Relaxed structures from a DFT study of the etch step (*O)2Si(OH)2 + HF(g) → (*O)SiF(OH)2 + *OH (HF breaking the Si-O back bond) on α-quartz SiO2(0001) with 9.7 geminal silanols per nm²

They can include metastable forms and reference structures, such as a clean host or a free molecule. Learned potentials proposed many of the starting structures, and made any amorphous part.

A slab (FH29O84Si35), relaxed in r2SCAN+rVV10 with the first 56 atoms held:
149
Lattice="12.8783 0 0 -6.4392 11.153 0 0 0 25" pbc="T T F"
O 4.898 0.035 6
H 0.004 0.703 6.009
O 0.299 1.628 6
H 8.283 2.296 6.009
O 8.578 3.221 6
H 3.683 3.89 6.009
O 3.978 4.815 6
H -0.916 5.483 6.009
O -0.621 6.408 6
H 7.363 7.076 6.009
O 7.658 8.001 6
H 2.764 8.669 6.009
O 3.058 9.595 6
H -1.836 10.263 6.009
H 6.634 0.006 6.192
H 2.035 1.599 6.192
H 10.314 3.192 6.192
H 5.714 4.786 6.192
H 1.115 6.379 6.192
H -3.484 7.972 6.192
H 4.794 9.565 6.192
O 7.541 0.274 6.441
O 2.942 1.867 6.441
O -1.658 3.46 6.441
O 6.621 5.053 6.441
O 2.022 6.647 6.441
O -2.578 8.24 6.441
O 5.701 9.833 6.441
Si 4.106 0.968 7.098
Si -0.493 2.562 7.098
Si 7.786 4.155 7.098
Si 3.187 5.748 7.098
Si -1.413 7.341 7.098
Si 6.866 8.935 7.098
Si 2.267 10.528 7.098
O 9.677 0.513 7.697
O 5.077 2.107 7.697
O 0.478 3.7 7.697
O 8.757 5.293 7.697
O 4.157 6.887 7.697
O -0.442 8.48 7.697
O -5.042 10.073 7.697
O -0.869 1.538 8.291
O 7.41 3.131 8.291
O 2.81 4.724 8.291
O -1.789 6.317 8.291
O 6.49 7.911 8.291
O 1.891 9.504 8.291
O -2.709 11.097 8.291
Si 10.744 0.739 8.89
Si 6.144 2.333 8.89
Si 1.545 3.926 8.89
Si -3.054 5.519 8.89
Si 5.225 7.113 8.89
Si 0.625 8.706 8.89
Si -3.974 10.299 8.89
O 6.612 0.912 9.482
O 2.024 2.511 9.493
O 10.323 4.096 9.455
O 5.682 5.691 9.495
O 1.106 7.299 9.513
O -3.509 8.874 9.479
O 4.775 10.471 9.478
O 10.051 1.568 10.086
O 5.467 3.164 10.1
O 0.863 4.766 10.09
O 9.15 6.345 10.099
O 4.544 7.946 10.094
O -0.065 9.552 10.089
O -4.637 11.14 10.101
Si 1.759 1.481 10.708
Si 10.012 3.07 10.661
Si 5.412 4.657 10.708
Si 0.829 6.251 10.715
Si -3.776 7.843 10.695
Si 4.504 9.441 10.692
Si -0.093 11.043 10.705
O 8.548 3.318 11.282
O 4.918 0.133 11.422
O 0.296 1.685 11.368
O 3.959 4.841 11.39
O -0.628 6.461 11.38
O 7.642 8.035 11.357
O 3.056 9.645 11.375
O 7.505 0.13 11.807
O 2.893 1.728 11.839
O -1.751 3.284 11.808
O 6.546 4.9 11.836
O -2.632 8.091 11.81
O 5.652 9.684 11.801
O 1.962 6.454 11.855
Si 7.875 4.22 12.44
Si 4.191 1.062 12.532
Si -0.445 2.616 12.461
Si 3.249 5.749 12.525
Si -1.337 7.408 12.483
Si 6.942 8.986 12.463
Si 2.353 10.594 12.48
O 9.866 0.531 12.983
O 0.59 3.749 12.953
O 8.939 5.319 12.951
O -0.263 8.5 12.986
O -4.846 10.066 12.952
O 5.226 2.161 13.101
O 4.321 6.826 13.058
O 7.502 3.322 13.722
O 3.704 0.215 13.821
O -0.861 1.791 13.787
O 2.779 4.883 13.816
O -1.8 6.589 13.797
O 6.477 8.172 13.776
O 1.896 9.771 13.792
Si 10.771 0.883 14.282
Si 6.256 2.484 14.32
Si 1.446 4.096 14.275
Si -3.055 5.68 14.263
Si 5.26 7.249 14.31
Si 0.649 8.863 14.278
Si -3.98 10.441 14.27
O 6.959 1.193 14.992
H 1.587 1.856 15.043
O -2.315 4.43 14.979
O 6.053 6.05 15.044
O 1.393 7.621 14.996
O -3.253 9.206 15.015
O 5.079 10.781 14.98
O 1.941 2.779 15.094
O 1.473 0.184 15.226
H 6.533 0.329 15.17
H 10.157 3.563 15.175
O 0.565 5.076 15.237
H 5.721 5.142 15.235
H 0.968 6.757 15.18
H -3.652 8.327 15.18
H 4.672 9.912 15.177
H -5.909 11.081 15.234
H 8.903 1.562 15.309
O 9.855 1.773 15.3
H -0.386 4.869 15.288
H 7.934 6.377 15.265
O 8.891 6.575 15.26
H 3.382 7.97 15.301
O 4.336 8.165 15.304
H -1.232 9.57 15.287
O -0.279 9.762 15.282
O 5.554 3.477 15.395
H 4.874 3.148 16.024
H 2.906 2.736 16.24
F 3.612 2.683 16.909

A slab (FH29O84Si35), relaxed in r2SCAN+rVV10 with the first 56 atoms held:
149
Lattice="12.8783 0 0 -6.4392 11.153 0 0 0 25" pbc="T T F"
O 4.898 0.035 6
H 0.004 0.703 6.009
O 0.299 1.628 6
H 8.283 2.296 6.009
O 8.578 3.221 6
H 3.683 3.89 6.009
O 3.978 4.815 6
H -0.916 5.483 6.009
O -0.621 6.408 6
H 7.363 7.076 6.009
O 7.658 8.001 6
H 2.764 8.669 6.009
O 3.058 9.595 6
H -1.836 10.263 6.009
H 6.634 0.006 6.192
H 2.035 1.599 6.192
H 10.314 3.192 6.192
H 5.714 4.786 6.192
H 1.115 6.379 6.192
H -3.484 7.972 6.192
H 4.794 9.565 6.192
O 7.541 0.274 6.441
O 2.942 1.867 6.441
O -1.658 3.46 6.441
O 6.621 5.053 6.441
O 2.022 6.647 6.441
O -2.578 8.24 6.441
O 5.701 9.833 6.441
Si 4.106 0.968 7.098
Si -0.493 2.562 7.098
Si 7.786 4.155 7.098
Si 3.187 5.748 7.098
Si -1.413 7.341 7.098
Si 6.866 8.935 7.098
Si 2.267 10.528 7.098
O 9.677 0.513 7.697
O 5.077 2.107 7.697
O 0.478 3.7 7.697
O 8.757 5.293 7.697
O 4.157 6.887 7.697
O -0.442 8.48 7.697
O -5.042 10.073 7.697
O -0.869 1.538 8.291
O 7.41 3.131 8.291
O 2.81 4.724 8.291
O -1.789 6.317 8.291
O 6.49 7.911 8.291
O 1.891 9.504 8.291
O -2.709 11.097 8.291
Si 10.744 0.739 8.89
Si 6.144 2.333 8.89
Si 1.545 3.926 8.89
Si -3.054 5.519 8.89
Si 5.225 7.113 8.89
Si 0.625 8.706 8.89
Si -3.974 10.299 8.89
O 6.591 0.912 9.5
O 2.032 2.514 9.494
O 10.319 4.097 9.461
O 5.694 5.691 9.482
O 1.103 7.294 9.499
O -3.505 8.877 9.484
O 4.775 10.467 9.47
O 10.059 1.569 10.09
O 5.471 3.167 10.1
O 0.862 4.766 10.089
O 9.148 6.346 10.097
O 4.537 7.941 10.092
O -0.062 9.548 10.095
O -4.637 11.143 10.099
Si 1.768 1.482 10.709
Si 10.027 3.07 10.672
Si 5.42 4.664 10.698
Si 0.83 6.255 10.709
Si -3.775 7.842 10.696
Si 4.493 9.438 10.682
Si -0.095 11.035 10.721
O 8.563 3.309 11.304
O 7.637 8.034 11.348
O 0.314 1.695 11.378
O 3.968 4.858 11.373
O -0.624 6.474 11.379
O 3.044 9.65 11.357
O 4.919 0.095 11.464
O 7.504 0.129 11.819
O 2.914 1.718 11.832
O -1.729 3.289 11.81
O 6.559 4.908 11.821
O 1.971 6.475 11.834
O -2.638 8.084 11.819
O 5.636 9.677 11.798
Si 7.883 4.235 12.439
Si 6.931 8.984 12.447
Si -0.418 2.634 12.475
Si 3.261 5.777 12.503
Si -1.336 7.41 12.49
Si 2.357 10.59 12.481
Si 4.185 1.043 12.551
O 8.95 5.33 12.946
O -4.865 10.083 12.92
O 9.874 0.525 12.981
O 0.611 3.769 12.965
O 4.337 6.864 13.015
O -0.273 8.51 13
O 5.234 2.104 13.157
O 7.487 3.364 13.735
O -0.846 1.791 13.787
O 2.813 4.924 13.799
O -1.783 6.576 13.8
O 6.49 8.179 13.776
O 1.916 9.746 13.785
O 3.651 0.214 13.861
Si 10.784 0.885 14.275
Si 6.289 2.476 14.341
Si 1.53 4.059 14.276
Si -3.035 5.66 14.262
Si 5.261 7.256 14.288
Si 0.666 8.846 14.281
Si -4.035 10.383 14.273
O -3.246 9.142 14.935
O 7.076 1.207 14.97
O 2.164 2.75 14.961
O -2.298 4.402 14.958
O 6.044 6.038 15.006
O 1.405 7.586 14.972
O 5.083 10.775 14.974
H 1.684 1.936 15.187
H 10.173 3.535 15.159
H 5.677 5.158 15.233
H 0.994 6.716 15.162
H -3.642 8.273 15.153
H 4.666 9.912 15.169
O 1.451 0.059 15.297
H 6.635 0.387 15.263
H 4.078 0.809 15.309
H 8.914 1.561 15.292
O 9.868 1.772 15.293
H -0.317 4.804 15.29
O 0.637 4.995 15.282
H 7.952 6.346 15.266
O 8.909 6.539 15.276
H 3.381 7.955 15.283
O 4.335 8.153 15.294
O -0.219 9.756 15.312
H -5.946 11.018 15.266
O 5.543 3.442 15.426
H -1.166 9.553 15.372
H 4.819 3.018 15.907
F 4.424 1.067 16.157

A slab (FH29O84Si35), relaxed in r2SCAN+rVV10 with the first 56 atoms held:
149
Lattice="12.8783 0 0 -6.4392 11.153 0 0 0 25" pbc="T T F"
O 4.898 0.035 6
H 0.004 0.703 6.009
O 0.299 1.628 6
H 8.283 2.296 6.009
O 8.578 3.221 6
H 3.683 3.89 6.009
O 3.978 4.815 6
H -0.916 5.483 6.009
O -0.621 6.408 6
H 7.363 7.076 6.009
O 7.658 8.001 6
H 2.764 8.669 6.009
O 3.058 9.595 6
H -1.836 10.263 6.009
H 6.634 0.006 6.192
H 2.035 1.599 6.192
H 10.314 3.192 6.192
H 5.714 4.786 6.192
H 1.115 6.379 6.192
H -3.484 7.972 6.192
H 4.794 9.565 6.192
O 7.541 0.274 6.441
O 2.942 1.867 6.441
O -1.658 3.46 6.441
O 6.621 5.053 6.441
O 2.022 6.647 6.441
O -2.578 8.24 6.441
O 5.701 9.833 6.441
Si 4.106 0.968 7.098
Si -0.493 2.562 7.098
Si 7.786 4.155 7.098
Si 3.187 5.748 7.098
Si -1.413 7.341 7.098
Si 6.866 8.935 7.098
Si 2.267 10.528 7.098
O 9.677 0.513 7.697
O 5.077 2.107 7.697
O 0.478 3.7 7.697
O 8.757 5.293 7.697
O 4.157 6.887 7.697
O -0.442 8.48 7.697
O -5.042 10.073 7.697
O -0.869 1.538 8.291
O 7.41 3.131 8.291
O 2.81 4.724 8.291
O -1.789 6.317 8.291
O 6.49 7.911 8.291
O 1.891 9.504 8.291
O -2.709 11.097 8.291
Si 10.744 0.739 8.89
Si 6.144 2.333 8.89
Si 1.545 3.926 8.89
Si -3.054 5.519 8.89
Si 5.225 7.113 8.89
Si 0.625 8.706 8.89
Si -3.974 10.299 8.89
O 6.628 0.915 9.479
O 2.026 2.51 9.487
O 10.291 4.097 9.483
O 5.693 5.692 9.487
O 1.095 7.285 9.484
O -3.502 8.879 9.486
O 4.78 10.474 9.488
O 10.051 1.568 10.089
O 5.464 3.164 10.097
O 0.861 4.762 10.091
O 9.149 6.356 10.096
O 4.545 7.946 10.094
O -0.046 9.547 10.097
O -4.647 11.138 10.098
Si 1.756 1.48 10.702
Si 10.003 3.062 10.689
Si 5.417 4.659 10.7
Si 0.824 6.255 10.698
Si -3.768 7.849 10.701
Si 4.504 9.439 10.697
Si -0.075 11.043 10.699
O 4.918 0.117 11.378
O 0.301 1.7 11.37
O 8.545 3.271 11.352
O 3.962 4.862 11.37
O -0.628 6.467 11.372
O 7.659 8.058 11.379
O 3.053 9.644 11.372
O 7.511 0.131 11.814
O 2.896 1.713 11.827
O -1.746 3.284 11.821
O 6.553 4.896 11.826
O 1.967 6.491 11.816
O -2.627 8.092 11.821
O 5.643 9.669 11.822
Si 4.197 1.037 12.497
Si -0.425 2.639 12.469
Si 7.855 4.208 12.476
Si 3.257 5.797 12.486
Si -1.332 7.402 12.489
Si 6.935 8.983 12.49
Si 2.36 10.589 12.487
O 0.6 3.785 12.949
O 9.893 0.509 12.993
O 5.243 2.129 13.05
O 8.933 5.299 12.97
O 4.33 6.886 12.997
O -0.262 8.491 13.005
O -4.895 10.092 13.014
O 3.743 0.157 13.774
O -0.831 1.798 13.793
O 7.427 3.377 13.793
O 2.796 4.965 13.792
O -1.791 6.561 13.791
O 6.495 8.141 13.795
O 1.902 9.762 13.795
Si 10.808 0.876 14.282
Si 6.204 2.456 14.318
Si 1.511 4.102 14.256
Si -3.039 5.65 14.268
Si 5.242 7.243 14.289
Si 0.66 8.851 14.29
Si -3.917 10.387 14.266
O -3.18 9.125 14.947
O 6.964 1.186 14.968
O 2.146 2.8 14.958
O -2.299 4.403 14.982
O 5.982 5.996 15.005
O 1.412 7.605 14.994
O 5.126 10.785 14.995
H 1.681 1.956 15.051
H -3.597 8.26 15.149
H 6.537 0.336 15.201
H 10.178 3.533 15.175
H 5.578 5.132 15.221
H 0.998 6.737 15.181
H 4.705 9.922 15.185
H 8.926 1.553 15.29
O 9.878 1.761 15.295
H -0.339 4.83 15.282
O 0.614 5.03 15.263
H 7.958 6.347 15.276
O 8.912 6.544 15.279
H 3.373 7.969 15.29
O 4.329 8.157 15.293
H -1.206 9.55 15.32
O -0.253 9.742 15.312
O 1.645 0.107 15.364
O 5.365 3.358 15.39
H -5.748 11.058 15.404
H 4.553 2.963 15.741
H 2.953 0.834 16.467
F 3.817 1.105 16.702

A slab (FH29O84Si35), relaxed in r2SCAN+rVV10 with the first 56 atoms held:
149
Lattice="12.8783 0 0 -6.4392 11.153 0 0 0 25" pbc="T T F"
O 4.898 0.035 6
H 0.004 0.703 6.009
O 0.299 1.628 6
H 8.283 2.296 6.009
O 8.578 3.221 6
H 3.683 3.89 6.009
O 3.978 4.815 6
H -0.916 5.483 6.009
O -0.621 6.408 6
H 7.363 7.076 6.009
O 7.658 8.001 6
H 2.764 8.669 6.009
O 3.058 9.595 6
H -1.836 10.263 6.009
H 6.634 0.006 6.192
H 2.035 1.599 6.192
H 10.314 3.192 6.192
H 5.714 4.786 6.192
H 1.115 6.379 6.192
H -3.484 7.972 6.192
H 4.794 9.565 6.192
O 7.541 0.274 6.441
O 2.942 1.867 6.441
O -1.658 3.46 6.441
O 6.621 5.053 6.441
O 2.022 6.647 6.441
O -2.578 8.24 6.441
O 5.701 9.833 6.441
Si 4.106 0.968 7.098
Si -0.493 2.562 7.098
Si 7.786 4.155 7.098
Si 3.187 5.748 7.098
Si -1.413 7.341 7.098
Si 6.866 8.935 7.098
Si 2.267 10.528 7.098
O 9.677 0.513 7.697
O 5.077 2.107 7.697
O 0.478 3.7 7.697
O 8.757 5.293 7.697
O 4.157 6.887 7.697
O -0.442 8.48 7.697
O -5.042 10.073 7.697
O -0.869 1.538 8.291
O 7.41 3.131 8.291
O 2.81 4.724 8.291
O -1.789 6.317 8.291
O 6.49 7.911 8.291
O 1.891 9.504 8.291
O -2.709 11.097 8.291
Si 10.744 0.739 8.89
Si 6.144 2.333 8.89
Si 1.545 3.926 8.89
Si -3.054 5.519 8.89
Si 5.225 7.113 8.89
Si 0.625 8.706 8.89
Si -3.974 10.299 8.89
O 6.629 0.91 9.471
O 2.028 2.523 9.523
O 10.298 4.103 9.489
O 5.705 5.7 9.497
O 1.11 7.289 9.483
O -3.496 8.886 9.493
O 4.779 10.468 9.475
O 10.062 1.576 10.09
O 5.475 3.164 10.099
O 0.86 4.766 10.089
O 9.146 6.373 10.096
O 4.484 7.933 10.062
O -0.053 9.539 10.095
O -4.654 11.143 10.087
Si 1.771 1.472 10.717
Si 10.024 3.068 10.698
Si 5.433 4.659 10.703
Si 0.844 6.26 10.699
Si -3.761 7.867 10.719
Si 4.424 9.424 10.657
Si -0.106 11.038 10.685
O 4.868 0.102 11.317
O 2.958 9.681 11.276
O 0.314 1.635 11.419
O 8.581 3.289 11.38
O 3.975 4.844 11.369
O -0.599 6.49 11.383
O 7.686 8.136 11.422
O 7.435 0.134 11.843
O -1.699 3.291 11.809
O 6.571 4.897 11.825
O 1.99 6.477 11.817
O -2.607 8.093 11.829
O 5.507 9.593 11.83
O 2.872 1.653 11.886
Si 2.325 10.605 12.446
Si 4.18 0.939 12.514
Si -0.42 2.608 12.496
Si 7.863 4.211 12.5
Si 3.277 5.78 12.49
Si -1.307 7.421 12.499
Si 6.855 9.021 12.495
H -5.582 11.146 12.779
O 9.843 0.548 12.926
O 0.641 3.706 13.001
O 8.919 5.308 13.03
O 4.359 6.856 12.999
O -0.253 8.516 13.039
O -5.176 10.303 13.013
O 5.215 2.045 13.074
O -2.642 11.107 13.722
O -0.859 1.739 13.785
O 7.404 3.344 13.779
O 2.823 4.929 13.788
O -1.755 6.559 13.79
O 6.507 8.138 13.798
O 1.958 9.737 13.757
Si 10.736 0.856 14.253
Si 6.183 2.432 14.315
Si 1.567 4.049 14.289
Si -3.024 5.694 14.297
Si 5.272 7.218 14.294
Si 0.745 8.812 14.287
O 1.509 7.514 14.884
O 4.984 10.726 14.935
O 6.978 1.199 15.002
O 2.285 2.781 14.994
O -2.31 4.44 15.032
O 6.04 5.976 14.989
H 1.071 6.675 15.133
H 4.565 9.869 15.139
H -5.428 10.871 15.112
O 9.832 1.788 15.245
H 10.163 3.563 15.183
H 5.637 5.115 15.212
Si -3.176 10.772 15.202
H 6.577 0.36 15.294
H 8.878 1.583 15.268
H 1.821 1.99 15.319
O 5.307 3.351 15.347
H -0.3 4.78 15.3
O 0.658 4.952 15.306
H 8.026 6.491 15.304
O 8.982 6.667 15.281
H 3.378 7.866 15.278
O 4.329 8.081 15.31
H 4.368 3.119 15.43
O -0.055 9.667 15.419
H -3.354 8.434 15.451
O 1.763 0.133 15.556
O -2.82 9.242 15.569
H -0.949 9.354 15.649
F 4.175 0.492 16.167
